Relaxed surfaces of Sr2EuP2O8 (R-3m)

Miller indices refer to the conventional cell with roughly a = 5.3 Å, c = 19.5 Å. A slab's termination, or an adsorbate's site, needn't be the most stable one. Unless it was free, the lattice is the bulk crystal's, which may come from another functional.

A (0001) slab (2 Eu, 16 O, 4 P and 4 Sr atoms, net moment 14 μB), relaxed in r2SCAN+rVV10:
26
Lattice="5.3581 0 0 -2.679 4.6402 0 0 0 27.0601" pbc="T T F"
Sr 0 0 7.813
O 2.679 0.1 8.28
O 1.426 2.27 8.28
O 3.932 2.27 8.28
P 2.679 1.547 8.811
O 0 0 10.162
Eu 0 3.093 10.183
O 2.679 1.547 10.352
P 0 0 11.695
O 0 1.457 12.211
O -1.417 3.912 12.211
O 1.417 3.912 12.211
Sr 2.679 1.547 12.753
Sr 0 3.093 14.307
O 1.262 0.729 14.849
O 4.096 0.729 14.849
O 2.679 3.183 14.849
P 0 0 15.365
O 0 3.093 16.708
O 0 0 16.899
Eu 2.679 1.547 16.877
P 0 3.093 18.249
O -1.253 2.37 18.78
O 1.253 2.37 18.78
O 0 4.541 18.78
Sr 0 0 19.247

A (0001) slab (3 Eu, 24 O, 6 P and 6 Sr atoms, net moment 21 μB), relaxed in r2SCAN+rVV10 with the first 15 atoms held:
39
Lattice="5.3581 0 0 -2.679 4.6402 0 0 0 33.6444" pbc="T T F"
Sr 2.679 1.547 12.746
Sr 0 3.093 14.314
O 1.259 0.727 14.842
O 4.099 0.727 14.842
O 2.679 3.187 14.842
P 0 0 15.369
O 0 3.093 16.745
Eu 2.679 1.547 16.822
O 0 0 16.9
P 0 3.093 18.275
O -1.259 2.367 18.803
O 1.259 2.367 18.803
O 0 4.547 18.803
Sr 0 0 19.33
Sr 2.679 1.547 20.899
Sr 0 0 7.813
O 2.679 0.099 8.285
O 1.426 2.27 8.285
O 3.932 2.27 8.285
P 2.679 1.547 8.814
O 0 0 10.172
Eu 0 3.093 10.183
O 2.679 1.547 10.356
P 0 0 11.704
O 0 1.457 12.223
O -1.417 3.912 12.223
O 1.417 3.912 12.223
O 0 1.636 21.422
O -1.262 3.822 21.422
O 1.262 3.822 21.422
P 0 3.093 21.94
O 2.679 1.547 23.288
Eu 0 0 23.461
O 0 3.093 23.473
P 2.679 1.547 24.831
O 1.426 0.823 25.36
O 3.932 0.823 25.36
O 2.679 2.994 25.36
Sr 0 3.093 25.832
